Relaxed crystal structures

CdAl2SiAs4 (P-42m), relaxed in r2SCAN+rVV10:
{"group": "P-42m", "cell": {"a": 5.755, "c": 5.605}, "sites": [["Cd", "1a", 0, 0, 0], ["Si", "1d", 0.5, 0.5, 0], ["Al", "2f", 0.5, 0, 0.5], ["As", "4n", 0.2634, 0.2634, 0.2522]]}

HgAl2SiAs4 (I212121), relaxed in r2SCAN+rVV10:
{"group": "I2_12_12_1", "cell": {"a": 5.805, "b": 5.713, "c": 22.342}, "sites": [["Hg", "4c", 0, 0.25, 0.3149], ["Si", "4c", 0, 0.25, 0.812], ["Al", "4c", 0, 0.25, 0.0586], ["Al", "4c", 0, 0.25, 0.566], ["As", "4a", 0.2795, 0, 0.25], ["As", "8d", 0.2619, 0.5276, 0.3765], ["As", "4b", 0.25, -0.0176, 0]]}

Hg2Al4SnSiAs8 (C2), relaxed in r2SCAN+rVV10:
{"group": "C2", "cell": {"a": 12.781, "b": 5.822, "c": 11.642, "beta": 117.03}, "sites": [["Si", "2a", 0, 0, 0], ["Sn", "2b", 0, -0.0046, 0.5], ["Hg", "4c", -0.0002, 0.4974, 0.244], ["Al", "4c", 0.2457, 0.5006, 0.1188], ["Al", "4c", 0.2456, -0.0058, 0.3691], ["As", "4c", 0.1267, 0.2293, 0.1756], ["As", "4c", 0.1259, 0.7744, 0.9468], ["As", "4c", 0.1367, 0.2435, 0.6951], ["As", "4c", 0.1373, 0.7418, 0.4457]]}

HgAl2GeAs4 (Pmn21), relaxed in r2SCAN+rVV10:
{"group": "Pmn2_1", "cell": {"a": 8.165, "b": 6.952, "c": 6.691}, "sites": [["Al", "4b", 0.2514, 0.3332, 0], ["Hg", "2a", 0, 0.8407, 0.0053], ["Ge", "2a", 0, 0.1768, 0.499], ["As", "2a", 0, 0.194, 0.8631], ["As", "2a", 0, 0.8415, 0.3969], ["As", "4b", 0.2384, 0.3386, 0.3678]]}

Hg2Al4GeSiAs8 (Pm), relaxed in r2SCAN+rVV10:
{"group": "Pm", "cell": {"a": 6.917, "b": 8.142, "c": 6.662, "beta": 90.05}, "sites": [["Ge", "1a", 0.1768, 0, 0.499], ["Si", "1b", 0.8215, 0.5, 0.9982], ["Hg", "1a", 0.8392, 0, 0.0045], ["Hg", "1b", 0.1563, 0.5, 0.5064], ["Al", "2c", 0.3325, 0.2533, -0.0002], ["Al", "2c", 0.6679, 0.2504, 0.5002], ["As", "1a", 0.1952, 0, 0.8638], ["As", "1a", 0.8403, 0, 0.398], ["As", "2c", 0.3384, 0.2392, 0.3687], ["As", "1b", 0.8044, 0.5, 0.3529], ["As", "1b", 0.1488, 0.5, 0.8993], ["As", "2c", 0.664, 0.2677, 0.8697]]}

Hg2Al4GeSiAs8 (C2), relaxed in r2SCAN+rVV10:
{"group": "C2", "cell": {"a": 12.603, "b": 5.784, "c": 11.568, "beta": 117.3}, "sites": [["Si", "2a", 0, 0, 0], ["Ge", "2b", 0, -0.0007, 0.5], ["Hg", "4c", -0.0001, 0.4997, 0.2487], ["Al", "4c", 0.2487, 0.4998, 0.1231], ["Al", "4c", 0.2487, -0.0007, 0.3731], ["As", "4c", 0.1272, 0.2299, 0.1776], ["As", "4c", 0.1272, 0.7716, 0.9486], ["As", "4c", 0.1306, 0.2341, 0.6837], ["As", "4c", 0.1306, 0.7627, 0.448]]}

Hg3Al6Ge2SiAs12 (I222), relaxed in r2SCAN+rVV10:
{"group": "I222", "cell": {"a": 17.384, "b": 5.795, "c": 11.207}, "sites": [["Si", "2a", 0, 0, 0], ["Ge", "4e", 0.3336, 0, 0], ["Hg", "2c", 0, 0, 0.5], ["Hg", "4f", 0.3335, 0, 0.5], ["Al", "4j", 0, 0.5, 0.2471], ["Al", "8k", 0.334, 0.4995, 0.2514], ["As", "8k", 0.0766, 0.2294, 0.1263], ["As", "8k", 0.4121, 0.2342, 0.1311], ["As", "8k", 0.2554, 0.7635, 0.1306]]}
